Relaxed structures: amorphous As17Ga6Se64.7S12.3

A learned potential made each cell by melting and quenching, and set its density. DFT then relaxed only the atoms.

A cell of the glass (As13Ga5S10Se51), relaxed in r2SCAN-D3:
79
Lattice="13.3162 0 0 0 13.3162 0 0 0 13.3162" pbc="T T T"
As 5.116 9.801 0.013
Ga 12.323 8.802 0.305
Se 0.521 3.859 0.354
Se 1.361 8.207 0.467
Se 7.203 9.22 1.14
Se 3.749 2.769 1.408
Se 9.841 12.302 1.739
Se 7.274 2.163 1.915
Se 2.639 12.07 1.903
Se 7.049 6.003 2.023
Se 4.508 10.654 2.29
Se 5.185 1.235 2.432
S 10.726 2.247 2.57
S 10.999 5.478 2.605
Se 4.745 6.514 2.586
Se 11.439 8.896 2.551
As 0.562 10.964 2.664
Se 1.162 6.374 3.12
Se 13.28 13.279 3.12
Se 7.352 4.057 3.282
As 10.892 0.202 3.531
As 12.224 6.988 3.782
Se 4.662 8.38 3.825
As 11.579 3.777 4.005
Se 3.264 2.805 4.693
Se 1.429 10.094 4.823
Se 7.592 12.414 4.939
Se 1.885 5.978 5.335
Se 9.779 3.935 5.628
Se 8.729 7.733 5.612
Se 9.542 11.296 5.578
S 1.561 3.832 5.696
Se 6.624 6.839 6.073
As 12.792 9.746 6.132
Se 5.017 3.391 6.155
Se 7.78 0.968 6.413
Se 1.325 0.577 6.481
S 10.84 5.295 6.988
Se 9.099 9.541 7.086
Se 5.626 1.393 7.24
Se 3.611 10.133 7.176
Se 12.494 0.176 7.352
S 6.816 5.503 7.836
Se 0.095 8.158 7.761
As 5.908 10.059 7.924
As 13.3 11.335 8.016
As 11.792 3.595 8.178
Se 2.587 0.742 8.49
Se 3.131 6.243 8.451
Ga 2.447 8.516 8.527
Se 9.841 2.457 8.939
Ga 5.331 6.657 9.134
Se 6.326 12.175 9.118
Se 11.538 10.566 9.422
Se 1.556 2.553 9.548
S 10.592 12.591 9.794
Se 6.137 8.768 9.86
Se 12.592 5.008 9.954
Se 5.474 3.513 10.101
Se 8.704 6.032 10.562
S 2.414 9.261 10.676
Ga 8.996 3.651 10.834
Se 4.715 12.266 10.793
Se 0.098 1.356 11.011
Se 7.02 2.236 11.208
Se 5.518 5.583 11.442
As 1.715 7.351 11.57
Se 9.531 12.409 11.672
Ga 12.294 3.613 11.862
S 11.458 7.547 11.958
Se 3.433 1.953 12.531
Se 3.619 6.203 12.713
As 9.523 6.671 12.738
S 5.811 11.853 12.668
Se 10.206 3.195 12.807
Se 8.819 9.035 12.775
S 12.74 11.043 13.013
As 1.174 1.602 13.261
As 11.384 12.795 13.263

A cell of the glass (As14Ga4S10Se52), relaxed in r2SCAN-D3:
80
Lattice="13.3796 0 0 0 13.3796 0 0 0 13.3796" pbc="T T T"
S 3.941 1.489 0.077
Se 7.911 3.904 0.313
Se 7.253 7.077 0.347
Se 11.007 5.8 0.802
Se 8.491 10.697 1.011
Se 10.149 3.66 1.091
Se 10.383 9.333 1.077
Se 0.367 2.546 1.4
Se 4.19 5.127 1.493
Se 1.786 11.873 1.464
Se 7.229 2.034 1.573
Ga 9.26 7.262 1.671
Se 5.776 12.498 1.715
Ga 3.527 0.068 1.844
Se 9.108 12.258 2.833
Se 13.223 8.949 2.868
Se 11.442 12.266 2.87
Se 2.622 4.623 3.132
As 0.67 1.059 3.277
Se 5.388 9.101 3.349
Se 1.732 6.819 3.527
As 12.695 6.773 3.819
Se 2.993 1.263 3.866
Se 8.01 4.886 4.099
Se 8.899 7.121 4.055
As 4.186 11.051 4.159
Se 12.268 10.597 4.301
S 11.452 3.404 4.672
Se 0.173 2.845 4.932
As 6.999 9.656 5.083
S 5.949 11.68 5.45
Se 8.626 1.599 5.624
Se 9.022 12.594 5.743
As 3.887 7.914 5.841
Se 2.756 10.022 5.815
Se 12.537 7.72 6.089
S 10.432 2.607 6.309
Se 7.415 4.49 6.286
Se 4.977 4.69 6.313
Se 11.146 12.51 6.735
Se 1.902 5.423 6.912
Se 6.029 8.37 6.895
Se 3.612 0.244 7.171
S 11.076 6.512 7.234
Se 1.364 0.642 7.677
Se 2.645 7.446 7.858
Se 8.663 10.071 7.997
As 11.037 10.417 8.093
Se 0.491 11.891 8.097
As 4.672 3.568 8.43
Se 2.254 3.853 8.591
S 7.513 1.707 8.716
Se 12.154 5.246 8.68
S 6.736 13.235 8.861
As 8.42 7.89 9.131
As 4.504 0.157 9.424
Se 4.091 11.219 9.646
Se 5.406 5.361 9.887
Se 12.987 7.199 9.889
S 10.89 11.363 10.102
Se 9.622 3.877 10.201
As 11.205 2.002 10.378
Se 6.476 8.599 10.371
As 13.037 12.112 10.512
Se 7.85 2.486 10.849
Se 9.855 8.054 11.09
S 1.737 0.299 11.403
S 12.821 3.049 11.44
Se 0.586 10.215 11.529
Se 5.034 4.007 11.752
Se 0.271 6.683 12.032
Se 2.616 6.902 12.03
Se 4.512 11.119 11.966
Se 10.01 0.819 12.186
As 7.918 8.848 12.277
Ga 2.237 11.699 12.52
Ga 0.225 1.321 12.755
As 2.93 4.67 12.85
Se 11.873 12.961 12.871
As 6.015 0.676 13.303

A cell of the glass (As13Ga5S10Se51), relaxed in r2SCAN-D3:
79
Lattice="13.3162 0 0 0 13.3162 0 0 0 13.3162" pbc="T T T"
Se 4.55 5.516 0.106
Se 6.783 1.301 0.442
Se 13.067 10.498 0.802
As 10.501 5.099 0.995
S 9.065 11.031 1.229
As 3.27 2.161 1.266
Se 7.314 7.896 1.301
Se 0.856 2.197 1.361
Ga 7.987 3.059 1.388
Se 12.087 12.545 1.448
As 3.636 7.119 1.638
Se 10.681 2.629 1.672
Se 5.478 10.977 1.75
S 1.64 10.377 1.911
Ga 5.796 13.296 2.197
Se 1.933 5.632 2.42
As 0.321 7.376 2.416
As 7.519 10.019 2.519
Se 10.179 6.789 2.688
S 3.688 0.565 2.775
As 10.246 11.939 2.937
S 7.531 4.301 3.145
Ga 0.217 1.774 3.614
Se 5.175 7.038 3.572
S 11.211 2.188 3.729
Se 1.352 9.148 3.739
Se 7.524 0.533 3.906
Se 12.123 6.182 3.856
Se 11.041 9.927 3.945
Se 0.814 12.918 4.502
Ga 6.835 2.829 4.67
Se 4.403 3.038 4.88
S 1.002 3.171 5.247
Se 3.714 6.667 5.364
Se 8.035 6.661 5.691
As 9.566 4.777 5.831
Se 4.31 10.735 5.785
Se 6.665 10.754 6.082
Se 7.401 12.95 6.157
As 10.662 10.448 6.303
Se 4.585 4.776 6.441
Se 10.934 12.829 6.425
Se 8.108 3.067 6.71
As 0.042 13.149 6.685
Se 3.755 0.567 6.781
Se 13.193 2.304 6.908
S 12.727 9.676 6.947
S 12.539 6.138 7.534
Se 3.446 11.658 7.732
Se 7.314 7.165 7.884
Se 10.643 5.113 7.997
Se 12.362 8.148 8.48
Se 3.436 1.925 8.617
Se 2.855 8.557 8.906
Se 7.748 5.45 9.409
Se 5.682 2.12 9.451
Se 8.212 12.888 9.501
Se 11.375 1.806 9.58
S 9.017 9.57 9.788
Se 2.389 4.693 10.069
Se 5.855 4.323 10.231
Se 4.657 7.821 10.209
As 9.1 1.627 10.42
As 1.529 9.586 10.636
Se 11.721 11.585 10.592
As 9.349 11.431 11.059
Se 12.175 4.385 11.35
As 12.017 0.47 11.529
Se 1.019 3.463 11.498
Se 9.286 8.19 11.463
Ga 3.268 6.382 11.571
Se 3.364 10.889 11.579
Se 1.421 7.83 12.249
Se 3.413 1.093 12.324
S 9.917 0.766 12.368
Se 7.058 8.392 12.367
Se 1.963 12.594 12.478
Se 8.655 4.632 12.953
Se 12.223 6.103 12.995

A cell of the glass (As13Ga5S9Se50), relaxed in r2SCAN-D3:
77
Lattice="13.2028 0 0 0 13.2028 0 0 0 13.2028" pbc="T T T"
Se 7.29 4.038 0.788
As 10.945 0.179 0.979
Se 9.349 7.43 0.989
As 7.615 1.684 1.075
Se 13.135 1.117 1.171
Ga 4.949 4.132 1.182
S 2.848 11.579 1.167
As 1.977 5.833 1.329
Se 4.272 6.435 1.371
As 3.404 0.565 1.737
Se 9.857 2.137 1.853
Se 7.383 7.148 2.214
Se 8.426 11.011 2.204
Se 10.836 6.39 2.497
Se 1.053 7.655 2.604
Se 1.286 11.349 2.637
Se 5.328 12.767 2.801
Se 1.991 3.924 3.088
Se 4.696 9.506 3.191
Se 6.644 1.432 3.312
Se 4.319 3.156 3.328
Ga 7.126 9.295 3.278
As 11.595 9.567 3.608
Se 9.986 11.367 3.904
As 4.484 7.399 4.219
S 10.495 7.678 4.254
Se 11.665 2.199 4.522
Se 2.124 7.471 4.673
Se 2.406 11.238 4.781
Se 1.225 4.51 5.347
Se 8.811 4.556 5.471
S 7.457 9.189 5.585
Se 0.421 2.349 5.81
Se 12.429 9.678 5.873
Se 0.376 11.725 5.859
Se 9.84 2.466 5.976
Se 6.276 10.913 6.069
Se 5.007 1.019 6.365
Se 4.567 7.778 6.779
Se 4.202 9.974 7.104
Se 8.756 12.242 7.124
S 8.949 5.927 7.159
As 6.125 3.089 7.279
Se 12.579 5.867 7.711
Se 10.85 13.019 7.82
As 3.258 1.434 7.911
Se 7.054 5.683 8.382
Se 1.247 6.862 8.663
As 7.126 13.147 8.678
Se 7.858 2.199 8.795
Se 4.287 3.445 8.786
Se 0.736 9.135 9.009
S 11.421 11.221 8.997
Se 3.966 12.732 9.242
Se 11.239 5.098 9.549
Se 0.478 0.488 9.724
As 6.635 10.364 10.318
S 4.805 7.165 10.373
S 0.72 2.489 10.62
Se 7.482 5.08 10.636
Se 8.267 8.644 10.667
Se 2.129 12.35 10.721
Se 7.908 12.317 10.828
As 3.706 9.103 10.934
Ga 11.846 12.216 10.936
As 12.721 5.716 11.352
Ga 0.213 9.097 11.395
As 6.668 7.129 11.682
Se 10.595 0.883 11.786
S 11.791 7.642 11.992
Ga 12.518 2.373 12.411
Se 5.372 10.122 12.366
S 12.822 11.013 12.474
Se 2.181 8.427 12.616
Se 3.507 3.282 12.68
Se 4.493 1.159 12.886
Se 11.466 4.421 12.939

A cell of the glass (As14Ga4S10Se51), relaxed in r2SCAN-D3:
79
Lattice="13.3199 0 0 0 13.3199 0 0 0 13.3199" pbc="T T T"
Se 2.982 5.112 0.145
Se 6.765 10.66 0.092
S 3.929 0.545 0.436
Se 0.852 5.982 0.639
Se 10.83 8.667 0.715
Se 8.588 0.513 0.753
Se 3.452 11.792 0.769
Se 9.527 2.611 1.073
Se 6.065 8.776 1.328
Se 1.08 11.815 1.287
As 0.829 0.788 1.931
S 11.182 6.874 1.946
Se 6.045 4.355 2.158
Se 10.161 10.36 2.183
Se 1.378 7.559 2.306
Se 9.289 5.885 2.495
Se 11.936 0.265 2.823
Se 11.077 2.426 2.928
Se 5.162 6.077 3.462
Se 6.555 9.196 3.615
Se 12.09 10.41 3.576
As 6.237 2.528 3.736
Se 5.863 11.479 3.753
As 12.919 4.942 4.031
Se 1.74 6.147 4.134
Se 3.404 0.359 4.172
Se 8.832 7.198 4.39
S 8.924 13.235 4.417
Se 3.963 2.573 4.631
Se 0.407 2.952 5.09
Ga 6.903 5.91 5.148
Se 7.47 3.593 5.44
As 10.806 10.881 5.558
Ga 7.305 12.04 5.596
S 3.266 9.258 5.828
Se 9.817 1.308 5.85
Se 11.713 5.772 5.91
Se 1.898 10.926 6.057
As 3.469 12.748 6.431
Se 12.198 12.664 6.508
Se 11.72 9.043 6.768
S 8.157 10.312 6.809
Se 6.571 0.447 7.1
Ga 12.812 3.973 7.093
S 6.569 6.803 7.178
Se 1.907 0.831 7.546
Se 4.394 6.403 7.522
S 8.632 0.948 7.706
Se 3.558 8.494 7.961
Se 11.45 2.462 8.347
Se 1.186 5.083 8.391
Se 6.663 10.484 8.479
As 3.527 2.35 8.569
Se 11.698 12.238 8.738
S 10.067 6.186 8.998
As 11.542 9.756 9.036
S 0.301 8.901 9.157
Ga 10.357 4.029 9.765
Se 1.784 3.4 9.919
Se 7.447 8.863 9.966
Se 4.644 0.889 10.144
As 7.261 5.431 10.3
Se 8.165 3.238 10.429
Se 8.163 12.238 10.783
As 10.544 6.788 11.112
Se 0.562 8.084 11.227
S 1.609 12.878 11.193
As 3.436 5.987 11.268
As 12.957 0.665 11.442
Se 5.344 4.537 11.49
Se 4.379 8.223 11.648
As 2.923 1.282 11.775
Se 11.543 4.729 11.769
As 8.524 10.088 11.782
As 9.748 0.299 11.968
Se 2.301 9.342 12.136
Se 8.299 6.65 12.18
Se 11.632 12.141 12.342
Se 0.14 2.085 13.308

A cell of the glass (As13Ga5S10Se51), relaxed in r2SCAN-D3:
79
Lattice="13.3162 0 0 0 13.3162 0 0 0 13.3162" pbc="T T T"
Se 3.643 11.522 0.105
As 7.977 8.304 0.24
Se 1.792 2.544 0.594
Se 5.12 6.184 0.579
S 9.914 9.122 0.946
Se 10.306 1.254 1.219
As 0.743 4.678 1.181
S 12.426 0.69 1.342
Se 4.738 9.942 1.38
Se 0.752 11.09 1.66
Se 5.24 4.269 1.933
As 7.606 4.202 1.965
Se 7.841 11.938 2.414
As 2.09 7.982 2.653
As 12.217 12.23 2.777
Se 4.064 0.093 2.909
Ga 9.033 9.933 2.904
Se 7.596 2.046 2.969
Ga 5.607 11.593 3.097
Se 13.219 3.579 3.152
S 0.004 7.201 3.254
As 9.955 2.067 3.467
Se 1.806 10.22 3.544
Se 7.524 8.243 3.896
Se 2.749 5.117 4.133
S 10.995 9.756 4.064
S 9.927 0.002 4.472
As 9.429 6.793 4.53
Se 3.488 7.304 4.493
As 0.379 5.434 4.613
Se 0.159 13.049 4.658
Se 4.518 1.314 4.9
Se 5.134 10.71 5.341
Se 8.075 5.006 5.436
Se 11.508 0.072 5.993
Ga 7.124 9.427 6.032
Se 6.044 6.008 6.175
As 10.756 9.789 6.3
Ga 5.045 12.932 6.487
S 8.792 10.835 6.617
Se 10.115 7.462 6.701
Se 7.711 1.901 6.768
Se 10.813 3.799 7.065
Se 0.506 7.493 7.129
Se 12.964 2.822 7.206
Se 6.508 7.744 7.643
S 6.978 0.024 7.665
Se 1.43 9.53 7.709
Se 2.016 5.73 7.795
Se 4.273 2.671 7.886
S 3.494 12.426 8.086
Se 9.281 2.665 8.428
Se 2.637 1.125 8.488
Se 0.675 4.169 8.878
Se 13.07 12.153 9.259
As 5.895 2.896 9.733
S 11.694 8.989 9.768
Se 9.379 11.761 9.815
Se 7.935 9.73 9.88
As 0.455 9.954 9.942
Se 5.455 5.217 10.028
Se 12.099 6.848 10.174
Se 2.006 7.284 11.01
Se 3.729 10.656 11.171
Se 12.545 1.661 11.309
Se 4.056 8.346 11.435
S 12.686 12.809 11.385
Se 7.038 0.089 11.514
Se 4.51 1.885 11.472
Se 1.476 2.403 11.62
Se 6.96 9.886 11.939
Se 8.695 6.701 11.974
Se 9.238 12.492 11.959
Ga 6.61 5.467 12.086
As 11.933 7.027 12.586
Se 7.793 3.422 12.849
Se 0.815 7.989 12.945
Se 12.126 4.643 13.058
As 6.185 1.557 13.166
